Relaxed point defects in HgMo2Te4 (P-3m1)

Each is one defect in a periodic cell, named by the atoms that it adds and removes. Nearby atoms may have rearranged, and its site needn't be the most stable one. Unless it was free, the lattice is the bulk crystal's, which may come from another functional.

Hg in place of one Mo atom (Hg19Mo35Te72, charge +1, atomic moments summing to 0.7 μB), relaxed in r2SCAN+rVV10:
126
Lattice="10.6049 0 0 5.3024 9.1841 0 0 0 33.7405" pbc="T T T"
Hg 10.584 8.172 1.148
Hg 3.55 2.076 1.303
Hg 7.18 2.076 1.285
Hg 5.253 5.11 1.347
Hg 8.797 5.093 1.332
Hg 12.342 5.098 1.306
Hg 7.021 8.179 1.337
Hg 14.195 8.267 1.276
Hg 10.635 2.067 1.352
Te 5.315 0.936 4.223
Te 12.306 7.194 4.225
Te 8.884 7.167 4.348
Te 1.927 0.897 4.461
Te 8.644 0.902 4.525
Te 3.418 4.011 4.506
Te 7.045 4.064 4.478
Te 10.587 4.286 4.454
Te 5.276 7.126 4.474
Mo 3.791 1.892 6.233
Mo 6.769 1.96 6.243
Mo 5.231 5.062 6.238
Mo 8.763 5.26 6.24
Mo 12.379 5.397 6.233
Mo 13.921 7.932 6.242
Mo 7.171 8.01 6.238
Mo 10.642 8.186 6.241
Hg 10.552 2.015 6.253
Te 1.932 0.897 8.003
Te 8.629 0.892 7.963
Te 3.418 4.011 7.964
Te 7.042 4.066 8.002
Te 10.589 4.291 8.014
Te 5.278 7.122 8.005
Te 8.883 7.166 8.128
Te 5.3 0.936 8.247
Te 12.299 7.18 8.244
Te 3.534 2.036 11.543
Te 7.076 2.037 11.546
Te 10.604 2.033 11.532
Te 5.301 5.094 11.535
Te 8.833 5.095 11.542
Te 12.376 5.093 11.543
Te 7.068 8.152 11.543
Te 14.146 8.158 11.546
Te 10.601 8.154 11.567
Mo 1.77 1.017 13.334
Mo 5.308 1.022 13.339
Mo 8.847 1.02 13.339
Mo 3.542 4.08 13.338
Mo 7.071 4.081 13.338
Mo 10.608 4.078 13.333
Mo 5.308 7.136 13.339
Mo 8.837 7.137 13.344
Mo 12.382 7.138 13.34
Te 3.534 2.034 15.135
Te 7.072 2.035 15.137
Te 10.608 2.036 15.135
Te 5.302 5.095 15.139
Te 8.837 5.093 15.137
Te 12.372 5.094 15.135
Te 7.068 8.158 15.137
Te 10.606 8.158 15.137
Te 14.142 8.158 15.137
Te 1.773 1.024 18.65
Te 5.308 1.024 18.65
Te 8.843 1.025 18.65
Te 3.541 4.086 18.651
Te 7.076 4.086 18.65
Te 10.611 4.086 18.651
Te 5.308 7.147 18.651
Te 8.843 7.147 18.65
Te 12.378 7.147 18.65
Mo 3.536 2.041 20.445
Mo 7.071 2.041 20.445
Mo 10.606 2.041 20.445
Mo 5.304 5.102 20.445
Mo 8.839 5.102 20.445
Mo 12.374 5.102 20.445
Mo 7.072 8.163 20.445
Mo 10.606 8.163 20.445
Mo 14.141 8.164 20.445
Te 1.773 1.024 22.241
Te 5.308 1.024 22.241
Te 8.843 1.024 22.241
Te 3.541 4.086 22.241
Te 7.076 4.085 22.241
Te 10.611 4.086 22.241
Te 5.308 7.147 22.241
Te 8.843 7.147 22.241
Te 12.378 7.147 22.241
Te 3.557 2.053 25.684
Te 7.091 2.053 25.684
Te 10.627 2.054 25.684
Te 5.323 5.115 25.683
Te 8.859 5.115 25.684
Te 12.394 5.116 25.684
Te 7.092 8.176 25.684
Te 10.626 8.176 25.685
Te 14.161 8.177 25.684
Mo 1.795 1.037 27.48
Mo 5.329 1.037 27.482
Mo 8.864 1.037 27.48
Mo 3.561 4.099 27.48
Mo 7.095 4.1 27.479
Mo 10.63 4.1 27.48
Mo 5.328 7.16 27.479
Mo 8.863 7.16 27.481
Mo 12.398 7.161 27.481
Te 3.557 2.053 29.274
Te 7.093 2.055 29.273
Te 10.627 2.053 29.272
Te 5.323 5.115 29.273
Te 8.857 5.113 29.274
Te 12.393 5.114 29.273
Te 7.089 8.175 29.274
Te 10.625 8.175 29.275
Te 14.162 8.176 29.274
Hg 8.888 1.027 32.348
Hg 1.795 1.009 32.381
Hg 5.343 1.044 32.354
Hg 3.524 4.071 32.385
Hg 7.049 4.08 32.38
Hg 10.6 4.065 32.371
Hg 5.311 7.117 32.379
Hg 8.774 7.095 32.374
Hg 12.407 7.108 32.361

Hg in place of one Mo atom (Hg19Mo35Te72, charge -1, atomic moments summing to 2.5 μB), loosely relaxed in r2SCAN+rVV10:
126
Lattice="10.6049 0 0 5.3024 9.1841 0 0 0 33.7405" pbc="T T T"
Hg 10.59 8.179 1.249
Hg 7.205 2.095 1.325
Hg 7.037 8.218 1.346
Hg 3.58 2.094 1.355
Hg 10.674 2.065 1.368
Hg 5.249 5.119 1.398
Hg 12.379 5.113 1.388
Hg 8.934 5.172 1.392
Hg 14.156 8.233 1.354
Te 5.295 0.945 4.316
Te 10.535 4.23 4.339
Te 1.912 0.955 4.426
Te 7.014 4.065 4.444
Te 8.821 7.175 4.379
Te 12.333 7.18 4.353
Te 8.67 1.026 4.487
Te 3.466 4.033 4.499
Te 5.267 7.174 4.498
Mo 5.271 5.093 6.24
Mo 8.745 5.222 6.188
Mo 12.314 5.249 6.194
Mo 10.593 8.154 6.24
Mo 3.711 1.906 6.251
Mo 6.831 1.995 6.256
Mo 7.16 8.079 6.276
Mo 13.992 8.09 6.268
Hg 10.616 1.61 6.395
Te 10.539 4.097 7.923
Te 3.442 4.043 7.957
Te 7.041 4.076 8.008
Te 5.262 7.144 8.029
Te 8.531 0.92 8.147
Te 8.859 7.088 8.095
Te 12.3 7.098 8.113
Te 2.016 0.876 8.184
Te 5.284 0.928 8.183
Te 3.54 2.034 11.515
Te 7.068 2.034 11.517
Te 10.605 2.026 11.5
Te 5.301 5.09 11.505
Te 8.838 5.085 11.504
Te 12.371 5.086 11.502
Te 7.069 8.141 11.512
Te 10.604 8.148 11.519
Te 14.139 8.147 11.509
Mo 1.773 1.008 13.304
Mo 5.307 1.012 13.313
Mo 8.842 1.009 13.306
Mo 3.538 4.076 13.312
Mo 7.073 4.078 13.313
Mo 10.609 4.071 13.305
Mo 5.305 7.131 13.311
Mo 8.841 7.127 13.312
Mo 12.378 7.13 13.309
Te 3.533 2.028 15.103
Te 7.072 2.029 15.104
Te 10.607 2.026 15.099
Te 5.301 5.09 15.106
Te 8.84 5.086 15.105
Te 12.369 5.087 15.103
Te 10.605 8.148 15.104
Te 7.07 8.15 15.102
Te 14.138 8.15 15.103
Te 1.772 1.022 18.624
Te 5.307 1.022 18.624
Te 8.842 1.022 18.624
Te 3.539 4.083 18.624
Te 7.074 4.083 18.624
Te 10.609 4.083 18.624
Te 5.306 7.144 18.624
Te 8.842 7.144 18.624
Te 12.377 7.144 18.624
Mo 3.535 2.038 20.422
Mo 7.07 2.038 20.422
Mo 10.605 2.038 20.423
Mo 5.303 5.1 20.422
Mo 8.838 5.1 20.422
Mo 12.373 5.1 20.422
Mo 7.07 8.161 20.422
Mo 10.605 8.161 20.422
Mo 14.14 8.161 20.422
Te 1.772 1.022 22.22
Te 5.307 1.022 22.22
Te 8.842 1.022 22.22
Te 3.539 4.084 22.22
Te 7.075 4.083 22.22
Te 10.61 4.084 22.22
Te 5.307 7.145 22.22
Te 8.842 7.145 22.22
Te 12.377 7.145 22.22
Te 3.554 2.052 25.696
Te 7.088 2.052 25.696
Te 10.623 2.052 25.696
Te 5.32 5.114 25.695
Te 8.856 5.114 25.696
Te 12.39 5.114 25.696
Te 7.088 8.175 25.696
Te 10.622 8.175 25.697
Te 14.157 8.175 25.696
Mo 1.791 1.036 27.49
Mo 5.325 1.036 27.491
Mo 8.86 1.036 27.491
Mo 3.557 4.098 27.49
Mo 7.092 4.098 27.49
Mo 10.627 4.098 27.49
Mo 5.324 7.159 27.49
Mo 8.859 7.159 27.492
Mo 12.394 7.159 27.492
Te 3.553 2.053 29.29
Te 7.088 2.054 29.292
Te 10.623 2.052 29.29
Te 5.319 5.113 29.292
Te 8.854 5.112 29.291
Te 12.39 5.113 29.291
Te 7.085 8.174 29.292
Te 10.621 8.175 29.294
Te 14.157 8.174 29.292
Hg 1.829 1.021 32.409
Hg 8.888 1.007 32.396
Hg 5.349 1.053 32.4
Hg 3.535 4.085 32.444
Hg 10.615 4.072 32.424
Hg 5.293 7.115 32.437
Hg 8.767 7.087 32.432
Hg 12.375 7.12 32.409
Hg 7.081 4.122 32.468

Hg in place of one Mo atom (Hg19Mo35Te72, charge -3, atomic moments summing to 0.9 μB), relaxed in r2SCAN+rVV10:
126
Lattice="10.6049 0 0 5.3024 9.1841 0 0 0 33.7405" pbc="T T T"
Hg 10.634 8.199 1.283
Hg 3.568 2.08 1.398
Hg 7.135 2.057 1.371
Hg 10.654 2.09 1.4
Hg 5.294 5.101 1.415
Hg 8.887 5.127 1.382
Hg 12.402 5.143 1.405
Hg 7.1 8.215 1.378
Hg 14.174 8.237 1.37
Te 5.308 0.957 4.316
Te 12.33 7.18 4.335
Te 1.892 0.899 4.413
Te 10.568 4.26 4.388
Te 8.861 7.163 4.381
Te 8.712 0.941 4.5
Te 3.45 4.028 4.542
Te 7.069 4.058 4.494
Te 5.287 7.126 4.487
Mo 3.701 1.876 6.249
Mo 8.803 5.256 6.249
Mo 12.311 5.309 6.249
Mo 6.848 1.956 6.254
Hg 10.642 2.063 6.295
Mo 5.284 5.078 6.254
Mo 7.17 8.039 6.253
Mo 13.987 8.005 6.258
Mo 10.625 8.183 6.254
Te 8.68 0.922 8.031
Te 3.442 4.023 7.961
Te 7.07 4.057 8.014
Te 5.288 7.121 8.026
Te 1.914 0.885 8.102
Te 10.566 4.276 8.111
Te 8.856 7.155 8.127
Te 5.299 0.958 8.186
Te 12.323 7.168 8.171
Te 3.536 2.043 11.498
Te 7.077 2.042 11.501
Te 10.607 2.041 11.501
Te 5.302 5.1 11.495
Te 8.834 5.103 11.499
Te 12.376 5.101 11.497
Te 7.07 8.159 11.5
Te 10.604 8.161 11.515
Te 14.145 8.166 11.501
Mo 1.779 1.018 13.3
Mo 5.309 1.031 13.302
Mo 8.841 1.022 13.304
Mo 3.538 4.083 13.305
Mo 7.077 4.083 13.305
Mo 10.609 4.094 13.3
Mo 5.307 7.148 13.305
Mo 8.835 7.141 13.309
Mo 12.385 7.143 13.302
Te 3.536 2.04 15.097
Te 7.072 2.04 15.099
Te 10.61 2.043 15.094
Te 5.303 5.101 15.095
Te 8.839 5.1 15.101
Te 12.373 5.101 15.097
Te 7.069 8.164 15.101
Te 10.607 8.164 15.093
Te 14.141 8.163 15.1
Te 1.766 1.02 18.618
Te 5.297 1.016 18.619
Te 8.834 1.018 18.618
Te 3.529 4.078 18.616
Te 7.067 4.078 18.621
Te 10.603 4.079 18.619
Te 5.299 7.14 18.621
Te 8.835 7.142 18.617
Te 12.367 7.14 18.619
Mo 3.527 2.038 20.42
Mo 7.063 2.033 20.419
Mo 10.597 2.034 20.419
Mo 5.291 5.094 20.419
Mo 8.829 5.098 20.418
Mo 12.366 5.097 20.42
Mo 7.063 8.16 20.418
Mo 10.597 8.158 20.42
Mo 14.13 8.161 20.419
Te 1.766 1.019 22.22
Te 5.297 1.016 22.221
Te 8.834 1.018 22.219
Te 3.529 4.078 22.222
Te 7.067 4.079 22.217
Te 10.602 4.08 22.219
Te 5.298 7.14 22.215
Te 8.834 7.141 22.22
Te 12.367 7.139 22.221
Te 3.545 2.047 25.679
Te 7.08 2.046 25.681
Te 10.618 2.049 25.68
Te 5.313 5.109 25.685
Te 8.849 5.11 25.677
Te 12.384 5.108 25.679
Te 7.082 8.171 25.677
Te 10.614 8.17 25.684
Te 14.149 8.17 25.681
Mo 1.785 1.027 27.478
Mo 5.317 1.033 27.48
Mo 8.851 1.029 27.479
Mo 3.547 4.088 27.48
Mo 7.089 4.087 27.478
Mo 10.62 4.095 27.478
Mo 5.318 7.158 27.479
Mo 8.849 7.151 27.479
Mo 12.389 7.15 27.48
Te 3.542 2.046 29.283
Te 7.08 2.046 29.281
Te 10.617 2.048 29.277
Te 5.313 5.108 29.278
Te 8.847 5.108 29.281
Te 12.382 5.106 29.282
Te 7.08 8.169 29.282
Te 10.613 8.168 29.279
Te 14.15 8.17 29.281
Hg 1.794 1.01 32.434
Hg 5.31 1.02 32.394
Hg 8.857 1.019 32.417
Hg 10.624 4.084 32.429
Hg 8.791 7.1 32.44
Hg 12.38 7.128 32.398
Hg 3.526 4.062 32.459
Hg 7.059 4.063 32.458
Hg 5.29 7.118 32.462

Hg in place of one Te atom (Hg19Mo36Te71, charge +2), relaxed in r2SCAN+rVV10:
126
Lattice="10.6049 0 0 5.3024 9.1841 0 0 0 33.7405" pbc="T T T"
Hg 7.052 1.995 1.295
Hg 10.556 2.046 1.336
Hg 3.485 2.079 1.278
Hg 8.883 5.099 1.262
Hg 12.369 5.065 1.259
Hg 5.356 5.159 1.347
Hg 7.104 8.236 1.281
Hg 10.598 8.171 1.314
Hg 14.061 8.212 1.29
Te 1.741 1.008 4.375
Te 5.279 1.008 4.372
Te 8.819 1.01 4.377
Te 3.51 4.068 4.372
Te 7.053 4.068 4.371
Te 10.581 4.068 4.373
Te 5.28 7.137 4.37
Te 8.812 7.129 4.374
Te 12.351 7.129 4.373
Mo 3.507 2.022 6.165
Mo 7.042 2.023 6.165
Mo 10.577 2.025 6.169
Mo 5.276 5.086 6.16
Mo 8.811 5.084 6.167
Mo 12.344 5.085 6.166
Mo 7.042 8.146 6.167
Mo 10.577 8.146 6.165
Mo 14.112 8.146 6.165
Te 1.746 1.007 7.968
Te 5.279 1.007 7.966
Te 8.813 1.007 7.967
Te 3.514 4.069 7.963
Te 7.045 4.069 7.964
Te 10.583 4.07 7.968
Te 5.279 7.128 7.965
Te 8.815 7.13 7.967
Te 12.349 7.13 7.966
Te 3.531 2.036 11.51
Te 7.066 2.036 11.51
Te 10.601 2.036 11.509
Te 5.298 5.097 11.51
Te 8.833 5.097 11.51
Te 12.368 5.097 11.51
Te 7.066 8.158 11.51
Te 10.601 8.158 11.51
Te 14.136 8.158 11.509
Mo 1.768 1.02 13.308
Mo 5.303 1.02 13.308
Mo 8.838 1.02 13.308
Mo 3.535 4.081 13.308
Mo 7.07 4.081 13.308
Mo 10.605 4.081 13.308
Mo 5.303 7.142 13.308
Mo 8.838 7.142 13.308
Mo 12.373 7.142 13.308
Te 3.531 2.036 15.103
Te 7.065 2.036 15.103
Te 10.601 2.036 15.103
Te 5.298 5.097 15.104
Te 8.833 5.097 15.103
Te 12.368 5.097 15.103
Te 7.066 8.158 15.103
Te 10.601 8.158 15.103
Te 14.135 8.158 15.103
Te 1.774 1.027 18.623
Te 5.308 1.029 18.625
Te 8.841 1.027 18.624
Te 3.54 4.089 18.625
Te 7.074 4.089 18.625
Te 10.61 4.09 18.623
Te 5.307 7.15 18.625
Te 8.842 7.15 18.625
Te 12.378 7.15 18.625
Mo 3.535 2.044 20.424
Mo 7.071 2.044 20.424
Mo 10.606 2.044 20.42
Mo 5.303 5.106 20.425
Mo 8.838 5.104 20.424
Mo 12.373 5.105 20.424
Mo 7.069 8.167 20.423
Mo 10.606 8.167 20.422
Mo 14.141 8.167 20.424
Te 1.771 1.029 22.218
Te 5.307 1.028 22.221
Te 8.845 1.029 22.219
Te 3.54 4.089 22.222
Te 7.074 4.089 22.222
Te 10.61 4.087 22.218
Te 5.307 7.151 22.222
Te 8.844 7.152 22.218
Te 12.377 7.151 22.22
Te 8.888 5.129 25.742
Te 7.116 8.198 25.745
Te 3.533 2.031 25.768
Te 7.122 2.03 25.77
Te 10.634 2.062 25.799
Te 5.335 5.122 25.819
Te 12.368 5.117 25.757
Te 10.635 8.185 25.808
Te 14.153 8.211 25.763
Mo 1.771 1.002 27.576
Mo 8.906 1.043 27.578
Mo 5.332 1.073 27.588
Mo 3.498 4.07 27.564
Mo 7.182 4.078 27.568
Mo 10.606 4.117 27.568
Mo 8.838 7.148 27.58
Mo 12.431 7.148 27.585
Mo 5.347 7.249 27.569
Te 5.332 5.12 29.303
Te 3.524 2.055 29.376
Te 7.131 2.062 29.375
Te 8.864 5.11 29.403
Te 12.382 5.095 29.382
Te 7.085 8.177 29.406
Te 10.632 8.182 29.357
Te 14.186 8.195 29.384
Hg 10.642 2.064 29.796
Hg 5.272 0.976 32.42
Hg 8.924 1.031 32.39
Hg 1.683 1.053 32.399
Hg 10.622 3.92 32.38
Hg 3.662 4.117 32.401
Hg 7.006 4.051 32.427
Hg 5.266 7.08 32.44
Hg 8.861 7.135 32.435
Hg 12.312 7.112 32.417

Hg in place of one Te atom (Hg19Mo36Te71, charge +1, atomic moments summing to 0.9 μB), relaxed in r2SCAN+rVV10:
126
Lattice="10.6049 0 0 5.3024 9.1841 0 0 0 33.7405" pbc="T T T"
Hg 7.054 1.99 1.288
Hg 10.557 2.047 1.311
Hg 3.479 2.081 1.276
Hg 8.895 5.099 1.256
Hg 12.375 5.059 1.257
Hg 5.371 5.158 1.348
Hg 7.112 8.242 1.279
Hg 10.605 8.174 1.327
Hg 14.058 8.215 1.282
Te 1.736 1.005 4.377
Te 5.273 1.005 4.376
Te 8.813 1.005 4.379
Te 3.505 4.065 4.377
Te 7.048 4.063 4.374
Te 10.577 4.063 4.376
Te 5.275 7.133 4.373
Te 8.807 7.125 4.379
Te 12.345 7.123 4.378
Mo 3.502 2.019 6.169
Mo 7.036 2.019 6.169
Mo 10.572 2.02 6.173
Mo 5.271 5.082 6.163
Mo 8.806 5.079 6.171
Mo 12.339 5.08 6.171
Mo 7.036 8.144 6.171
Mo 10.572 8.142 6.168
Mo 14.107 8.142 6.169
Te 1.739 1.003 7.972
Te 5.273 1.003 7.97
Te 8.807 1.002 7.971
Te 3.509 4.065 7.967
Te 7.039 4.065 7.968
Te 10.576 4.065 7.973
Te 5.273 7.124 7.969
Te 8.809 7.126 7.97
Te 12.343 7.126 7.971
Te 3.531 2.035 11.498
Te 7.066 2.035 11.498
Te 10.601 2.035 11.498
Te 5.298 5.097 11.498
Te 8.833 5.096 11.498
Te 12.368 5.096 11.498
Te 7.065 8.158 11.498
Te 10.601 8.158 11.498
Te 14.136 8.158 11.498
Mo 1.768 1.019 13.295
Mo 5.303 1.019 13.295
Mo 8.838 1.019 13.295
Mo 3.535 4.08 13.295
Mo 7.07 4.08 13.296
Mo 10.605 4.08 13.295
Mo 5.303 7.142 13.296
Mo 8.837 7.142 13.295
Mo 12.373 7.141 13.295
Te 3.531 2.035 15.093
Te 7.066 2.035 15.093
Te 10.601 2.035 15.093
Te 5.298 5.096 15.093
Te 8.833 5.097 15.093
Te 12.368 5.096 15.093
Te 7.066 8.158 15.093
Te 10.601 8.158 15.093
Te 14.136 8.158 15.093
Te 1.775 1.03 18.638
Te 5.309 1.031 18.639
Te 8.844 1.03 18.638
Te 3.541 4.091 18.641
Te 7.076 4.091 18.64
Te 10.611 4.093 18.639
Te 5.309 7.152 18.64
Te 8.844 7.152 18.64
Te 12.379 7.152 18.64
Mo 3.538 2.046 20.44
Mo 7.072 2.046 20.44
Mo 10.607 2.046 20.437
Mo 5.305 5.107 20.441
Mo 8.839 5.107 20.44
Mo 12.375 5.107 20.441
Mo 7.071 8.169 20.439
Mo 10.608 8.17 20.439
Mo 14.142 8.169 20.44
Te 1.773 1.03 22.234
Te 5.31 1.03 22.237
Te 8.846 1.031 22.235
Te 3.542 4.09 22.237
Te 7.076 4.09 22.237
Te 10.611 4.089 22.235
Te 5.308 7.152 22.236
Te 8.845 7.154 22.233
Te 12.379 7.154 22.236
Te 8.869 5.139 25.73
Te 7.112 8.193 25.74
Te 3.539 2.036 25.785
Te 7.133 2.033 25.789
Te 10.644 2.076 25.799
Te 5.338 5.125 25.808
Te 12.395 5.129 25.755
Te 10.637 8.188 25.803
Te 14.161 8.214 25.768
Mo 10.597 4.16 27.543
Mo 1.76 0.973 27.572
Mo 8.937 1.034 27.582
Mo 5.335 1.061 27.589
Mo 3.531 4.085 27.574
Mo 7.164 4.095 27.572
Mo 5.351 7.236 27.569
Mo 8.831 7.151 27.574
Mo 12.431 7.157 27.582
Te 5.336 5.124 29.322
Te 3.521 2.048 29.366
Te 7.14 2.06 29.364
Te 8.862 5.117 29.398
Te 12.383 5.1 29.373
Te 7.085 8.166 29.411
Te 10.628 8.177 29.356
Te 14.193 8.19 29.385
Hg 10.651 2.083 29.734
Hg 10.623 3.93 32.342
Hg 1.684 1.044 32.365
Hg 5.269 0.976 32.417
Hg 8.916 1.025 32.361
Hg 7.014 4.045 32.428
Hg 3.658 4.113 32.397
Hg 5.261 7.083 32.448
Hg 8.859 7.144 32.444
Hg 12.302 7.111 32.415

Hg in place of one Te atom (Hg19Mo36Te71, charge -1, atomic moments summing to 0.8 μB), loosely relaxed in r2SCAN+rVV10:
126
Lattice="10.6049 0 0 5.3024 9.1841 0 0 0 33.7405" pbc="T T T"
Hg 12.36 5.09 1.248
Hg 3.511 2.049 1.261
Hg 7.076 2.023 1.264
Hg 10.582 2.053 1.257
Hg 5.342 5.13 1.316
Hg 8.9 5.103 1.26
Hg 7.08 8.224 1.279
Hg 10.587 8.176 1.295
Hg 14.104 8.208 1.261
Te 1.738 1.012 4.422
Te 5.275 1.01 4.421
Te 8.813 1.011 4.422
Te 3.507 4.07 4.418
Te 7.046 4.068 4.419
Te 10.578 4.068 4.421
Te 5.272 7.135 4.419
Te 8.808 7.129 4.42
Te 12.345 7.131 4.419
Mo 3.502 2.025 6.221
Mo 7.039 2.023 6.221
Mo 10.573 2.026 6.225
Mo 5.271 5.087 6.218
Mo 8.806 5.084 6.222
Mo 12.339 5.086 6.221
Mo 7.035 8.148 6.221
Mo 10.571 8.146 6.22
Mo 14.105 8.15 6.222
Te 1.739 1.007 8.02
Te 5.273 1.006 8.017
Te 8.807 1.008 8.021
Te 3.507 4.07 8.017
Te 7.039 4.069 8.017
Te 10.576 4.07 8.023
Te 5.271 7.13 8.018
Te 8.806 7.13 8.018
Te 12.342 7.131 8.018
Te 3.535 2.044 11.526
Te 7.068 2.043 11.526
Te 10.604 2.043 11.526
Te 5.302 5.105 11.527
Te 8.836 5.105 11.526
Te 12.372 5.106 11.526
Te 7.069 8.166 11.526
Te 10.604 8.167 11.527
Te 14.139 8.166 11.525
Mo 1.771 1.028 13.325
Mo 5.306 1.027 13.326
Mo 8.84 1.027 13.325
Mo 3.539 4.089 13.326
Mo 7.074 4.088 13.326
Mo 10.609 4.089 13.325
Mo 5.306 7.15 13.326
Mo 8.841 7.15 13.326
Mo 12.377 7.15 13.326
Te 3.535 2.044 15.127
Te 7.069 2.044 15.127
Te 10.604 2.044 15.125
Te 5.302 5.106 15.127
Te 8.837 5.105 15.126
Te 12.372 5.106 15.126
Te 7.069 8.167 15.126
Te 10.605 8.167 15.127
Te 14.139 8.167 15.127
Te 1.77 1.021 18.659
Te 5.305 1.022 18.659
Te 8.84 1.021 18.658
Te 3.536 4.082 18.659
Te 7.072 4.082 18.658
Te 10.607 4.082 18.659
Te 5.305 7.144 18.658
Te 8.84 7.144 18.659
Te 12.375 7.144 18.659
Mo 3.533 2.037 20.456
Mo 7.068 2.037 20.456
Mo 10.603 2.037 20.454
Mo 5.3 5.099 20.453
Mo 8.835 5.099 20.455
Mo 12.37 5.099 20.455
Mo 7.068 8.161 20.455
Mo 10.604 8.162 20.454
Mo 14.138 8.161 20.455
Te 1.768 1.021 22.258
Te 5.305 1.021 22.259
Te 8.841 1.021 22.259
Te 3.538 4.082 22.258
Te 7.071 4.083 22.256
Te 10.607 4.081 22.258
Te 5.306 7.142 22.254
Te 8.842 7.145 22.256
Te 12.374 7.144 22.257
Te 3.543 2.056 25.734
Te 7.094 2.069 25.721
Te 5.309 5.108 25.748
Te 8.84 5.144 25.714
Te 12.379 5.133 25.726
Te 7.09 8.159 25.709
Te 14.165 8.166 25.706
Te 10.629 2.075 25.787
Te 10.631 8.197 25.758
Mo 1.798 0.97 27.502
Mo 8.856 1.002 27.483
Mo 5.33 1.077 27.532
Mo 3.529 4.104 27.538
Mo 7.109 4.121 27.536
Mo 10.589 4.184 27.504
Mo 5.33 7.163 27.53
Mo 8.834 7.16 27.526
Mo 12.423 7.165 27.529
Te 3.515 2.051 29.316
Te 7.133 2.067 29.315
Te 5.307 5.109 29.306
Te 8.846 5.126 29.337
Te 12.364 5.117 29.322
Te 7.064 8.169 29.336
Te 10.624 8.193 29.294
Te 14.188 8.197 29.331
Hg 10.649 2.096 29.523
Hg 10.595 3.945 32.228
Hg 1.705 1.022 32.268
Hg 8.903 1.015 32.275
Hg 5.311 1.002 32.358
Hg 3.565 4.072 32.363
Hg 7.047 4.076 32.387
Hg 5.288 7.094 32.396
Hg 8.831 7.139 32.392
Hg 12.328 7.116 32.365

Mo in place of one Hg atom (Hg17Mo37Te72, charge +2, atomic moments summing to 1.9 μB), relaxed in r2SCAN+rVV10:
126
Lattice="10.6049 0 0 5.3024 9.1841 0 0 0 33.7405" pbc="T T T"
Mo 9.761 3.41 0.495
Hg 7.147 4.213 0.928
Hg 8.004 1.28 1.174
Hg 7.088 7.865 1.3
Hg 10.825 8.798 1.291
Hg 4.01 2.247 1.37
Hg 4.701 5.399 1.422
Hg 10.029 6.023 1.386
Hg 13.582 7.576 1.366
Hg 11.48 1.623 1.75
Te 5.352 0.931 4.521
Te 8.882 0.914 4.518
Te 3.566 3.996 4.509
Te 7.107 3.984 4.509
Te 10.636 3.987 4.493
Te 8.877 7.044 4.513
Te 12.401 7.045 4.532
Te 5.342 7.051 4.515
Te 1.827 0.918 4.564
Mo 7.111 1.935 6.303
Mo 3.593 1.959 6.309
Mo 10.629 1.954 6.3
Mo 5.33 5.008 6.296
Mo 8.877 4.999 6.295
Mo 12.395 4.989 6.301
Mo 7.105 8.04 6.311
Mo 10.626 8.073 6.307
Mo 14.179 8.061 6.308
Te 1.81 0.929 8.095
Te 5.347 0.93 8.115
Te 8.879 0.922 8.109
Te 3.573 3.996 8.109
Te 7.107 3.989 8.095
Te 10.636 3.984 8.111
Te 5.337 7.043 8.112
Te 8.877 7.038 8.113
Te 12.402 7.044 8.101
Te 3.56 1.972 11.542
Te 7.096 1.972 11.542
Te 10.631 1.97 11.542
Te 5.329 5.032 11.542
Te 8.862 5.032 11.543
Te 12.398 5.032 11.542
Te 7.096 8.095 11.542
Te 10.631 8.094 11.542
Te 14.166 8.093 11.542
Mo 1.796 0.956 13.334
Mo 5.331 0.956 13.334
Mo 8.866 0.955 13.334
Mo 3.564 4.017 13.334
Mo 7.099 4.016 13.335
Mo 10.634 4.016 13.334
Mo 5.331 7.078 13.334
Mo 8.866 7.078 13.334
Mo 12.401 7.078 13.334
Te 3.559 1.972 15.131
Te 7.093 1.971 15.131
Te 10.628 1.971 15.131
Te 5.326 5.034 15.131
Te 8.861 5.033 15.131
Te 12.396 5.033 15.131
Te 7.093 8.094 15.13
Te 10.628 8.095 15.13
Te 14.163 8.094 15.13
Te 1.749 1.003 18.574
Te 5.283 1.004 18.573
Te 8.818 1.004 18.573
Te 3.516 4.066 18.574
Te 7.051 4.065 18.574
Te 10.587 4.065 18.573
Te 5.284 7.127 18.574
Te 8.818 7.126 18.574
Te 12.354 7.127 18.574
Mo 3.512 2.022 20.37
Mo 7.047 2.021 20.371
Mo 10.582 2.021 20.37
Mo 5.28 5.082 20.371
Mo 8.815 5.082 20.37
Mo 12.349 5.082 20.371
Mo 7.047 8.143 20.371
Mo 10.581 8.144 20.37
Mo 14.117 8.144 20.37
Te 1.749 1.007 22.161
Te 5.282 1.006 22.161
Te 8.818 1.005 22.161
Te 3.516 4.067 22.162
Te 7.051 4.067 22.162
Te 10.585 4.066 22.162
Te 5.282 7.128 22.162
Te 8.818 7.127 22.162
Te 12.353 7.129 22.161
Te 3.5 2.079 25.61
Te 7.028 2.064 25.586
Te 10.565 2.068 25.598
Te 5.264 5.138 25.606
Te 8.801 5.141 25.618
Te 12.338 5.14 25.586
Te 7.027 8.203 25.58
Te 10.571 8.209 25.605
Te 14.099 8.199 25.615
Mo 1.729 1.043 27.398
Mo 5.284 1.074 27.415
Mo 8.788 1.072 27.408
Mo 3.485 4.133 27.406
Mo 7.025 4.08 27.395
Mo 10.604 4.114 27.398
Mo 5.286 7.195 27.408
Mo 8.789 7.226 27.401
Mo 12.331 7.164 27.407
Te 8.795 5.145 29.11
Te 3.482 2.082 29.191
Te 7.036 2.072 29.229
Te 10.573 2.068 29.181
Te 5.274 5.132 29.166
Te 12.331 5.133 29.216
Te 7.028 8.213 29.212
Te 10.567 8.21 29.192
Te 14.092 8.2 29.191
Hg 9.107 4.595 31.927
Hg 4.148 4.677 32.11
Hg 5.007 1.309 32.235
Hg 12.122 7.131 32.247
Hg 9.896 1.327 32.347
Hg 5.196 7.604 32.339
Hg 8.833 7.668 32.331
Hg 12.302 4.045 33.398
